Relaxed structures from a DFT study of these cases:
- N on O's site with added H near the interface of amorphous HfO2 on amorphous InGaZn4O7
- N on O's site near the interface of amorphous HfO2 on amorphous InGaZn4O7

They can include metastable forms and reference structures, such as a clean host or a free molecule. Learned potentials proposed many of the starting structures, and made any amorphous part.

A periodic cell (Ga11HHf40In11NO156Zn44, charge +2), relaxed in r2SCAN:
264
Lattice="11 0 0 0 11 0 0 0 26.5684" pbc="T T T"
O 4.405 8.64 0.106
O 10.967 7.139 0.537
O 2.985 6.475 0.627
In 1.52 2.509 0.864
O 6.785 8.975 0.891
O 9.733 9.504 0.867
Zn 0.182 10.787 1.036
Zn 7.345 7.116 1.092
O 6.198 5.548 1.304
Zn 5.904 1.82 1.442
Zn 2.881 8.37 1.418
O 1.332 4.478 1.479
O 1.882 9.964 1.477
O 5.21 10.996 1.494
In 7.996 10.519 1.56
Zn 4.43 5.965 1.943
O 10.885 1.566 2.014
Zn 3.363 0.051 2.119
Zn 10.177 7.918 2.173
O 7.8 1.443 2.287
O 2.654 1.832 2.482
Zn 5.55 9.155 2.485
O 5.384 3.268 2.58
O 8.918 4.1 2.646
Zn 6.941 4.352 2.684
Ga 9.315 2.336 2.759
O 8.437 7.219 2.764
O 4.268 7.783 2.82
Zn 1.48 5.137 3.251
O 3.46 5.403 3.606
O 0.12 6.474 3.634
O 7.088 9.93 3.569
Zn 0.996 1.77 3.718
In 3.742 3.186 3.763
O 10.263 9.132 3.928
O 4.051 10.509 3.944
In 9.069 5.657 4.101
Zn 5.836 0.198 4.391
O 1.718 3.468 4.44
Zn 8.194 8.584 4.384
O 9.936 1.81 4.503
Ga 3.697 7.052 4.521
O 7.125 4.802 4.628
O 2.227 8.295 4.62
Zn 10.084 10.884 4.737
Ga 0.426 7.909 4.755
O 5.048 1.993 5.019
O 1.288 0.246 5.084
Ga 2.784 10.011 5.116
Zn 6.381 3.29 5.456
O 8.283 7.135 5.651
O 5.089 7.333 5.676
O 10.037 4.868 5.845
Zn 1.022 4.561 5.944
Zn 9.54 2.979 6.104
Zn 6.535 6.068 6.086
O 8.929 10.357 6.216
O 2.346 5.928 6.306
O 6.077 10.812 6.402
O 0.081 7.82 6.553
Ga 1.167 1.271 6.654
Zn 5.431 8.948 6.682
Zn 4.686 1.231 6.76
O 7.778 2.33 6.801
O 3.475 9.596 6.795
O 5.361 4.416 6.864
O 0.401 2.893 6.958
Ga 7.712 0.435 7.052
In 9.472 6.454 7.286
Zn 10.255 9.443 7.339
O 2.854 1.149 7.381
Zn 3.688 5.119 7.48
Zn 1.97 7.407 7.516
O 0.156 0.155 7.735
O 7.631 5.447 7.948
O 6.396 8.239 8.292
In 6.591 3.535 8.385
Ga 2.754 10.421 8.37
O 5.218 1.929 8.516
O 10.712 5.535 8.744
O 1.671 8.924 8.67
Zn 0.6 3.801 8.763
O 3.54 6.72 8.838
O 9.558 8.251 8.813
O 7.66 0.135 8.923
O 2.564 4.05 8.884
Zn 3.283 2.274 9.185
Zn 4.59 8.265 9.315
Ga 0.229 0.793 9.472
O 4.252 10.163 9.546
Zn 5.752 0.426 9.613
In 6.623 6.266 9.564
In 7.82 9.118 9.63
O 2.043 0.608 9.767
O 10.682 2.458 9.847
O 5.331 4.666 10.105
In 0.317 8.902 10.193
O 7.501 3.128 10.279
Ga 10.183 5.99 10.418
O 10.138 10.622 10.388
In 3.326 5.358 10.471
Zn 8.21 1.343 10.575
O 5.863 7.752 10.752
O 8.343 6.214 10.881
O 3.887 2.029 11.068
O 0.285 7.175 11.273
O 6.455 0.801 11.397
Zn 5.684 2.849 11.353
Zn 8.365 4.291 11.533
In 3.404 10.934 11.482
O 10.317 4.516 11.601
O 8.089 9.184 11.697
Zn 10.8 2.615 11.78
O 1.619 9.757 11.752
O 2.166 4.496 12.003
O 3.519 6.775 12.197
Zn 9.441 10.501 12.208
O 9.183 1.486 12.363
Zn 2.691 2.652 12.437
Ga 5.059 7.759 12.408
Zn 2.001 8.023 12.49
O 4.75 9.564 12.486
Zn 8.057 7.402 12.568
Zn 6.525 10.527 12.842
O 0.997 1.723 13.011
Zn 0.177 5.486 13.03
O 5.673 3.497 13.236
H 7.122 3.732 13.429
O 3.939 0.799 13.543
O 8.144 3.912 13.467
O 6.263 6.878 13.491
Zn 2.802 5.28 13.651
Zn 1.038 10.769 13.67
O 9.403 6.62 13.784
O 1.249 6.871 13.899
O 10.147 9.887 13.907
Ga 8.567 2.131 14.038
Zn 5.776 5.138 14.346
O 2.215 9.317 14.256
O 7.117 9.396 14.317
O 2.905 3.154 14.371
Zn 10.645 8.006 14.38
Zn 4.072 10.062 14.379
N 6.991 1.234 14.638
O 10.824 4.179 14.559
Hf 4.815 2.204 14.722
Hf 1.003 2.552 15.017
O 4.469 8.27 15.045
Hf 9.179 5.209 15.311
O 9.793 1.737 15.389
Hf 8.71 10.198 15.364
O 1.248 0.608 15.543
O 3.069 5.838 15.458
Hf 2.482 7.8 15.538
O 7.214 5.88 15.599
Hf 6.46 7.843 15.572
O 5.074 4.033 15.909
O 7.392 0.761 16.047
O 8.505 8.281 16.077
O 8.155 3.717 16.21
O 0.553 8.178 16.178
O 4.717 1.037 16.318
O 1.751 3.344 16.763
O 10.027 10.08 16.836
O 9.779 6.004 17.018
Hf 3.317 4.717 17.123
O 5.418 6.674 17.098
O 5.966 9.237 17.052
O 2.791 9.056 17.183
Hf 1.169 10.455 17.184
Hf 8.829 2.118 17.33
Hf 6.611 4.803 17.396
Hf 10.067 7.98 17.531
Hf 5.84 0.208 17.674
Hf 4.464 8.098 18.148
O 2.047 0.856 18.219
O 10.435 1.034 18.242
O 10.185 3.524 18.161
O 2.931 6.405 18.211
O 7.338 3.083 18.399
O 4.865 4.311 18.417
O 7.758 0.541 18.522
Hf 0.952 2.454 18.571
O 7.684 5.978 18.737
O 0.281 9.373 18.83
O 8.681 8.746 18.862
O 4.699 10.054 18.949
O 0.134 6.715 19.123
O 2.328 3.989 19.151
Hf 9.533 5.188 19.214
O 5.241 1.617 19.256
Hf 9.436 10.626 19.502
O 5.561 7.563 19.797
Hf 4.204 3.388 20.09
Hf 1.769 5.801 20.065
Hf 7.208 2.157 20.308
Hf 7.633 7.756 20.252
O 8.601 3.819 20.509
Hf 4.404 0.123 20.575
O 8.998 1.264 20.644
O 0.647 2.177 20.559
O 2.709 7.66 20.605
Hf 1.162 9.013 20.592
O 2.431 10.525 20.624
O 10.928 4.756 20.759
O 8.974 6.518 20.933
O 5.903 3.557 21.103
O 10.873 10.54 21.089
O 3.384 1.842 21.155
O 3.541 5.081 21.172
O 8.388 9.612 21.21
O 6.275 0.558 21.338
Hf 9.977 2.83 21.595
Hf 4.688 7.479 21.672
Hf 1.603 0.945 21.878
O 4.715 9.558 21.877
O 10.952 8.049 22.048
O 6.713 8.077 22.12
O 1.391 5.99 22.295
Hf 10.18 5.965 22.477
O 7.836 2.581 22.638
O 5.752 5.975 22.603
Hf 6.622 10.107 22.693
O 1.725 3.234 22.942
O 1.615 9.726 22.941
Hf 9.908 9.941 22.86
O 10.835 1.246 22.977
Hf 6.557 4.162 22.979
Hf 2.917 4.706 23.119
O 10.29 4.014 23.232
O 3.56 7.343 23.346
O 8.259 5.551 23.422
Hf 1.519 7.723 23.491
O 8.304 10.97 23.52
O 4.618 3.563 23.624
O 2.454 0.998 23.757
O 8.826 8.348 23.771
Hf 7.108 7.154 24.082
O 5.732 0.657 24.182
Hf 0.499 2.536 24.539
O 10.923 6.764 24.457
O 6.055 8.947 24.47
Hf 7.745 1.557 24.656
O 10.803 9.713 24.731
Hf 4.086 1.94 24.847
O 2.417 5.733 24.818
Zn 9.127 4.218 24.929
O 7.196 3.634 24.955
Hf 1.87 10.472 24.974
O 9.528 2.148 25.135
O 5.611 6.148 25.224
O 2.161 8.461 25.279
Hf 3.918 7.186 25.452
O 2.393 2.959 25.578
Hf 9.849 8.142 25.645
O 3.678 0.079 25.773
O 10.96 4.164 25.758
O 8.194 7.031 25.886
O 0.836 0.909 26.028
Hf 5.565 10.215 26.051
O 7.309 0.385 26.272
Zn 5.927 4.436 26.258
O 5.151 2.628 26.369
Hf 1.111 5.657 26.433

A periodic cell (Ga11HHf40In11NO156Zn44, charge +4), relaxed in r2SCAN:
264
Lattice="11 0 0 0 11 0 0 0 26.5684" pbc="T T T"
O 4.364 8.62 0.153
O 10.914 7.151 0.543
O 2.945 6.478 0.649
In 1.527 2.494 0.865
O 9.716 9.523 0.853
O 6.732 8.984 0.954
Zn 7.324 7.133 1.114
Zn 0.195 10.777 1.055
O 6.189 5.555 1.292
O 5.183 0.008 1.533
Zn 5.901 1.822 1.47
O 1.304 4.456 1.487
Zn 2.859 8.352 1.503
O 1.856 9.944 1.578
In 7.98 10.513 1.578
O 10.9 1.558 2.007
Zn 4.428 5.976 1.956
Zn 3.344 0.033 2.179
Zn 10.163 7.937 2.186
O 7.811 1.443 2.269
O 2.665 1.832 2.48
O 5.422 3.271 2.604
O 8.943 4.101 2.624
Zn 5.532 9.141 2.585
Ga 9.328 2.335 2.744
Zn 6.969 4.373 2.67
O 8.431 7.215 2.772
O 4.256 7.756 2.869
Zn 1.486 5.115 3.257
O 3.466 5.364 3.586
O 0.131 6.466 3.628
O 7.098 9.933 3.605
Zn 1.004 1.762 3.724
In 3.761 3.176 3.759
O 10.257 9.123 3.933
O 4.078 10.49 3.989
In 9.11 5.644 4.098
Zn 5.857 0.211 4.418
Zn 8.202 8.566 4.396
O 9.949 1.804 4.489
O 1.74 3.448 4.45
O 7.175 4.8 4.618
Ga 3.66 6.979 4.581
O 2.223 8.286 4.591
Ga 0.43 7.903 4.749
Zn 10.093 10.881 4.732
O 5.075 1.99 5.027
O 1.305 0.231 5.09
Ga 2.787 9.978 5.129
Zn 6.418 3.288 5.424
O 8.338 7.121 5.665
O 5.112 7.303 5.67
Zn 1.078 4.558 5.942
O 10.097 4.858 5.852
Zn 9.584 2.968 6.093
Zn 6.586 6.067 6.066
O 2.435 5.967 6.199
O 8.967 10.361 6.238
O 6.079 10.8 6.438
O 0.147 7.816 6.563
Zn 5.449 8.927 6.645
Ga 1.206 1.242 6.664
Zn 4.726 1.262 6.775
O 7.816 2.314 6.803
O 3.416 9.461 6.823
O 5.436 4.401 6.855
O 0.438 2.863 6.957
Ga 7.733 0.423 7.06
In 9.54 6.434 7.294
Zn 10.289 9.425 7.334
O 2.902 1.081 7.386
Zn 3.751 5.117 7.382
Zn 2.108 7.512 7.418
O 0.248 0.095 7.769
O 7.703 5.413 7.959
O 6.448 8.221 8.254
In 6.678 3.514 8.365
Ga 2.758 10.392 8.397
O 5.257 1.946 8.54
O 3.629 6.711 8.725
Zn 0.62 3.765 8.757
O 2.601 4.019 8.775
O 10.738 5.498 8.784
O 9.6 8.235 8.817
O 1.742 8.871 8.771
O 7.689 0.129 8.938
Zn 3.307 2.254 9.172
Zn 4.637 8.265 9.249
Ga 0.26 0.761 9.496
In 6.658 6.256 9.525
Zn 5.776 0.411 9.593
In 7.863 9.105 9.595
O 4.281 10.148 9.557
O 2.079 0.61 9.802
O 10.694 2.425 9.852
O 5.351 4.681 10.107
In 0.329 8.858 10.218
O 7.486 3.109 10.341
In 3.328 5.362 10.324
O 10.164 10.598 10.424
Ga 10.19 5.932 10.452
Zn 8.189 1.32 10.627
O 5.926 7.777 10.705
O 8.34 6.167 10.898
O 3.924 2.001 11.084
Zn 5.647 2.925 11.259
O 0.211 7.171 11.348
O 6.456 0.707 11.411
In 3.442 10.9 11.494
O 10.295 4.468 11.647
Zn 8.311 4.282 11.656
O 8.123 9.14 11.698
Zn 10.743 2.566 11.78
O 2.178 4.461 11.819
O 1.643 9.756 11.815
O 3.513 6.789 12.046
Zn 9.504 10.456 12.241
Zn 2.583 2.64 12.281
Ga 5.066 7.71 12.309
O 9.148 1.431 12.449
Zn 8.1 7.33 12.545
Zn 1.992 8.004 12.53
O 4.733 9.495 12.546
Zn 6.603 10.23 12.608
O 0.984 1.702 13.011
Zn 0.085 5.438 13.089
O 5.588 3.583 13.25
H 6.595 3.676 13.403
Zn 2.805 5.328 13.406
O 6.258 7.013 13.527
O 3.909 0.729 13.607
O 8.104 3.95 13.552
Zn 1.127 10.718 13.712
O 9.428 6.588 13.809
O 1.335 6.697 13.87
O 10.23 9.816 13.918
Ga 8.604 2.258 14.058
O 2.855 3.208 14.267
O 2.182 9.181 14.345
O 7.237 9.605 14.337
Zn 10.735 7.936 14.396
Zn 4.034 9.976 14.436
Zn 5.498 5.322 14.489
O 10.701 4.014 14.616
Hf 4.614 2.239 14.744
N 6.833 1.522 14.751
Hf 1.078 2.57 14.985
O 3.506 5.793 15.133
Hf 9.087 5.178 15.31
O 4.513 8.34 15.361
Hf 8.947 10.251 15.438
O 7.049 0.58 15.531
O 9.503 1.401 15.475
O 7.166 5.837 15.547
O 1.303 0.671 15.567
Hf 2.508 7.628 15.642
Hf 6.588 7.906 15.572
O 5.092 3.949 15.986
O 8.576 8.305 16.084
O 8.154 3.601 16.206
O 0.552 7.604 16.158
O 4.632 1.108 16.34
O 1.791 3.442 16.714
O 10.383 9.885 16.723
Hf 3.385 4.763 16.988
O 6.09 9.371 17.049
O 9.517 5.932 17.136
O 5.691 6.782 17.143
O 2.724 9.201 17.164
Hf 1.291 10.626 17.311
Hf 6.631 4.883 17.447
Hf 8.92 2.218 17.499
O 3.047 6.667 17.519
Hf 10.164 7.9 17.552
Hf 5.813 0.299 17.662
Hf 4.54 8.26 17.937
O 7.893 0.455 17.995
O 10.605 1.03 18.153
O 2.223 1.066 18.287
O 10.204 3.579 18.308
O 4.824 4.484 18.421
O 7.371 3.147 18.489
Hf 1.012 2.572 18.597
O 8.702 8.737 18.809
O 7.56 6.002 18.909
O 0.313 9.39 18.895
O 4.659 10.173 18.878
O 2.287 4.211 19.128
O 0.103 6.658 19.128
O 5.308 1.709 19.26
Hf 9.424 5.256 19.309
Hf 9.47 10.585 19.486
O 5.459 7.706 19.744
Hf 4.148 3.525 20.088
Hf 7.569 7.827 20.218
O 8.942 1.383 20.344
Hf 1.569 5.769 20.32
Hf 7.122 2.286 20.438
Hf 4.355 0.218 20.525
O 0.616 2.281 20.553
O 8.513 3.924 20.64
O 2.605 7.598 20.595
O 2.394 10.634 20.616
Hf 1.192 9.077 20.679
O 10.813 4.798 20.872
O 8.918 6.621 20.985
O 3.348 1.95 21.092
O 5.808 3.685 21.143
O 8.406 9.667 21.107
O 10.827 10.601 21.103
O 6.219 0.607 21.337
O 3.441 5.082 21.259
Hf 9.931 2.882 21.612
Hf 4.632 7.53 21.636
O 4.606 9.627 21.837
Hf 1.568 1.054 21.882
O 10.947 8.042 22.047
O 6.645 8.191 22.105
O 1.306 5.945 22.408
O 7.738 2.571 22.609
O 5.747 6.043 22.558
Hf 10.029 6.044 22.605
Hf 9.818 9.906 22.821
Hf 6.434 10.19 22.755
O 1.656 3.205 22.937
O 1.629 9.694 22.902
O 10.774 1.307 22.951
Hf 6.5 4.221 23.029
Hf 2.857 4.672 23.208
O 10.198 4.031 23.271
O 3.521 7.342 23.337
O 8.172 5.553 23.496
Hf 1.484 7.717 23.527
O 8.22 10.933 23.503
O 2.477 0.983 23.714
O 4.58 3.585 23.667
O 8.834 8.252 23.684
Hf 7.029 7.211 24.058
O 5.672 0.668 24.169
O 10.876 6.768 24.502
O 5.964 8.963 24.498
Hf 0.418 2.547 24.565
Hf 7.695 1.53 24.678
O 10.766 9.701 24.67
Hf 4.05 1.939 24.881
O 2.367 5.758 24.859
Hf 1.843 10.479 24.926
O 7.159 3.603 24.973
Zn 9.068 4.196 24.997
O 9.476 2.115 25.154
O 5.561 6.124 25.182
O 2.141 8.487 25.288
O 2.346 2.978 25.545
Hf 3.88 7.191 25.472
Hf 9.81 8.165 25.66
O 3.628 0.08 25.793
O 10.903 4.167 25.782
O 8.113 7.139 25.873
O 0.818 0.902 26.003
Hf 5.5 10.198 26.141
O 7.265 0.359 26.269
Zn 5.89 4.433 26.274
O 5.116 2.619 26.394
Hf 1.065 5.661 26.477

A periodic cell (Ga11HHf40In11NO156Zn44, charge +3, net moment 1 μB), relaxed in r2SCAN:
264
Lattice="11 0 0 0 11 0 0 0 26.5684" pbc="T T T"
O 4.403 8.65 0.111
O 10.969 7.151 0.539
O 2.986 6.48 0.627
In 1.535 2.511 0.865
O 6.783 8.981 0.896
O 9.733 9.514 0.868
Zn 0.185 10.794 1.032
Zn 7.344 7.122 1.096
O 6.2 5.553 1.304
Zn 2.88 8.373 1.425
O 5.221 0.006 1.504
Zn 5.909 1.831 1.453
O 1.341 4.477 1.479
O 1.883 9.97 1.471
In 7.995 10.523 1.565
Zn 4.428 5.959 1.942
O 10.893 1.57 2.006
Zn 3.369 0.05 2.113
Zn 10.174 7.922 2.174
O 7.802 1.447 2.284
O 2.661 1.829 2.482
Zn 5.553 9.155 2.494
O 5.389 3.273 2.598
O 8.921 4.101 2.639
Ga 9.321 2.337 2.748
Zn 6.948 4.357 2.678
O 8.436 7.22 2.766
O 4.273 7.777 2.817
Zn 1.478 5.127 3.257
O 3.458 5.398 3.605
O 0.117 6.459 3.63
O 7.092 9.931 3.576
Zn 0.999 1.76 3.712
In 3.738 3.184 3.764
O 10.27 9.118 3.925
O 4.054 10.49 3.936
In 9.072 5.653 4.095
Zn 5.831 0.192 4.391
O 1.715 3.455 4.442
Zn 8.193 8.578 4.388
O 9.936 1.796 4.491
Ga 3.705 7.047 4.51
O 7.129 4.797 4.628
O 2.228 8.277 4.618
Ga 0.429 7.891 4.749
Zn 10.086 10.873 4.715
O 5.038 1.977 5.021
O 1.29 0.234 5.077
Ga 2.782 9.997 5.103
Zn 6.364 3.284 5.425
O 8.281 7.125 5.655
O 5.085 7.321 5.68
O 10.033 4.848 5.839
Zn 1.014 4.536 5.949
Zn 9.535 2.962 6.081
Zn 6.532 6.058 6.078
O 8.932 10.337 6.198
O 2.338 5.894 6.316
O 6.07 10.803 6.411
O 0.082 7.791 6.546
Ga 1.16 1.248 6.648
Zn 5.422 8.938 6.677
Zn 4.679 1.227 6.762
O 7.777 2.312 6.79
O 3.466 9.587 6.786
O 5.357 4.393 6.864
Ga 7.719 0.418 7.027
O 0.385 2.861 6.959
In 9.47 6.425 7.277
Zn 10.257 9.413 7.312
O 2.848 1.137 7.386
Zn 3.681 5.085 7.478
Zn 1.967 7.378 7.505
O 0.165 0.112 7.732
O 7.619 5.431 7.947
In 6.622 3.507 8.35
O 6.385 8.227 8.298
Ga 2.733 10.394 8.357
O 5.214 1.927 8.53
O 10.682 5.484 8.741
O 1.677 8.882 8.674
Zn 0.563 3.749 8.765
O 3.539 6.689 8.84
O 9.569 8.222 8.8
O 7.678 0.12 8.903
O 2.528 4.022 8.892
Zn 3.252 2.247 9.166
Zn 4.577 8.243 9.313
Zn 5.756 0.366 9.538
Ga 0.205 0.745 9.469
O 4.236 10.142 9.532
In 6.59 6.225 9.559
In 7.842 9.098 9.587
O 2.019 0.575 9.762
O 10.627 2.4 9.851
O 5.285 4.637 10.128
In 0.315 8.845 10.186
O 7.476 3.135 10.297
Ga 10.151 5.925 10.412
O 10.124 10.569 10.397
In 3.28 5.339 10.463
Zn 8.184 1.347 10.564
O 5.839 7.704 10.754
O 8.316 6.18 10.871
O 3.826 2.007 11.072
Zn 5.618 2.812 11.204
O 6.426 0.748 11.341
O 0.257 7.118 11.267
In 3.388 10.91 11.458
Zn 8.295 4.286 11.639
O 10.269 4.471 11.612
O 8.065 9.16 11.684
O 1.609 9.726 11.742
Zn 10.736 2.577 11.782
O 2.107 4.506 12.01
O 3.504 6.727 12.225
Zn 9.447 10.484 12.209
O 9.103 1.459 12.407
Zn 2.601 2.658 12.387
Ga 5.043 7.696 12.408
O 4.719 9.509 12.441
Zn 8.079 7.346 12.522
Zn 1.995 8.009 12.503
Zn 6.55 10.304 12.601
O 0.956 1.701 13.015
Zn 0.184 5.465 12.997
O 5.604 3.427 13.177
H 6.604 3.468 13.286
O 8.076 3.973 13.547
O 6.312 6.916 13.498
O 3.95 0.776 13.563
Zn 2.779 5.302 13.658
Zn 1.062 10.753 13.671
O 9.414 6.618 13.763
O 1.238 6.858 13.906
O 10.169 9.88 13.904
Ga 8.572 2.256 14.043
O 2.239 9.305 14.236
O 2.846 3.163 14.339
O 7.1 9.637 14.349
Zn 4.115 10.035 14.34
Zn 5.919 5.143 14.368
Zn 10.642 7.988 14.398
O 10.796 4.134 14.556
Hf 4.651 2.213 14.795
N 6.917 1.497 14.862
Hf 0.978 2.539 15.027
O 4.495 8.266 15.021
Hf 9.168 5.214 15.277
O 9.718 1.641 15.391
Hf 8.804 10.27 15.372
O 3.048 5.85 15.47
Hf 2.495 7.816 15.546
O 1.241 0.6 15.55
O 7.242 5.943 15.641
Hf 6.481 7.919 15.585
O 5.08 4.068 15.859
O 7.304 0.857 16.021
O 8.534 8.348 16.014
O 8.162 3.727 16.227
O 0.57 8.206 16.178
O 4.646 1.082 16.382
O 1.762 3.345 16.749
O 10.05 10.098 16.877
O 9.774 6.03 16.989
Hf 3.306 4.757 17.14
O 5.442 6.731 17.094
O 5.965 9.289 17.057
O 2.817 9.085 17.173
Hf 1.197 10.471 17.217
Hf 8.846 2.17 17.395
Hf 6.626 4.843 17.412
Hf 10.091 7.982 17.538
Hf 5.812 0.244 17.719
O 2.079 0.881 18.233
O 10.464 1.06 18.244
O 10.198 3.551 18.171
O 2.949 6.45 18.21
Hf 4.468 8.117 18.168
O 7.345 3.114 18.429
O 4.87 4.332 18.394
O 7.771 0.544 18.469
Hf 0.974 2.472 18.579
O 7.685 5.998 18.738
O 8.691 8.751 18.844
O 0.31 9.38 18.85
O 4.697 10.079 18.979
O 2.332 4.035 19.135
O 0.131 6.719 19.102
Hf 9.534 5.218 19.226
O 5.258 1.644 19.278
Hf 9.445 10.633 19.498
O 5.568 7.586 19.808
Hf 4.207 3.429 20.093
Hf 1.758 5.827 20.091
Hf 7.64 7.795 20.264
Hf 7.205 2.193 20.355
O 8.61 3.859 20.525
Hf 4.407 0.158 20.605
O 9.005 1.304 20.604
O 0.654 2.216 20.559
O 2.709 7.684 20.614
Hf 1.18 9.057 20.634
O 2.438 10.576 20.647
O 10.933 4.786 20.765
O 8.977 6.547 20.933
O 5.9 3.61 21.105
O 10.867 10.573 21.092
O 3.392 1.892 21.154
O 3.529 5.094 21.18
O 8.394 9.637 21.187
O 6.281 0.585 21.356
Hf 9.983 2.857 21.597
Hf 4.693 7.509 21.689
Hf 1.608 0.998 21.894
O 4.714 9.588 21.895
O 6.718 8.109 22.129
O 10.953 8.062 22.05
O 1.391 6 22.303
Hf 10.169 5.99 22.492
O 7.822 2.602 22.618
O 5.755 6.005 22.606
Hf 6.618 10.131 22.718
O 1.716 3.226 22.94
O 1.602 9.732 22.935
Hf 9.918 9.961 22.871
O 10.835 1.27 22.983
Hf 6.553 4.194 22.99
Hf 2.905 4.706 23.13
O 10.285 4.035 23.236
O 8.256 5.574 23.426
O 3.56 7.36 23.353
Hf 1.517 7.73 23.502
O 8.311 10.998 23.511
O 4.616 3.583 23.63
O 2.494 0.99 23.747
O 8.826 8.374 23.774
Hf 7.108 7.178 24.093
O 5.734 0.669 24.184
O 10.915 6.78 24.456
O 6.054 8.964 24.479
Hf 0.482 2.556 24.555
Hf 7.74 1.57 24.667
O 10.808 9.732 24.737
O 2.408 5.748 24.817
Hf 4.092 1.954 24.855
Zn 9.122 4.243 24.94
O 7.198 3.647 24.953
Hf 1.88 10.486 24.974
O 9.522 2.164 25.142
O 5.613 6.16 25.224
O 2.164 8.477 25.282
Hf 3.919 7.196 25.458
O 2.392 2.975 25.569
Hf 9.85 8.161 25.654
O 3.679 0.1 25.791
O 10.951 4.184 25.762
O 8.197 7.047 25.889
O 0.841 0.924 26.02
Hf 5.563 10.225 26.067
O 7.316 0.388 26.269
Zn 5.93 4.447 26.26
O 5.162 2.637 26.375
Hf 1.112 5.666 26.445
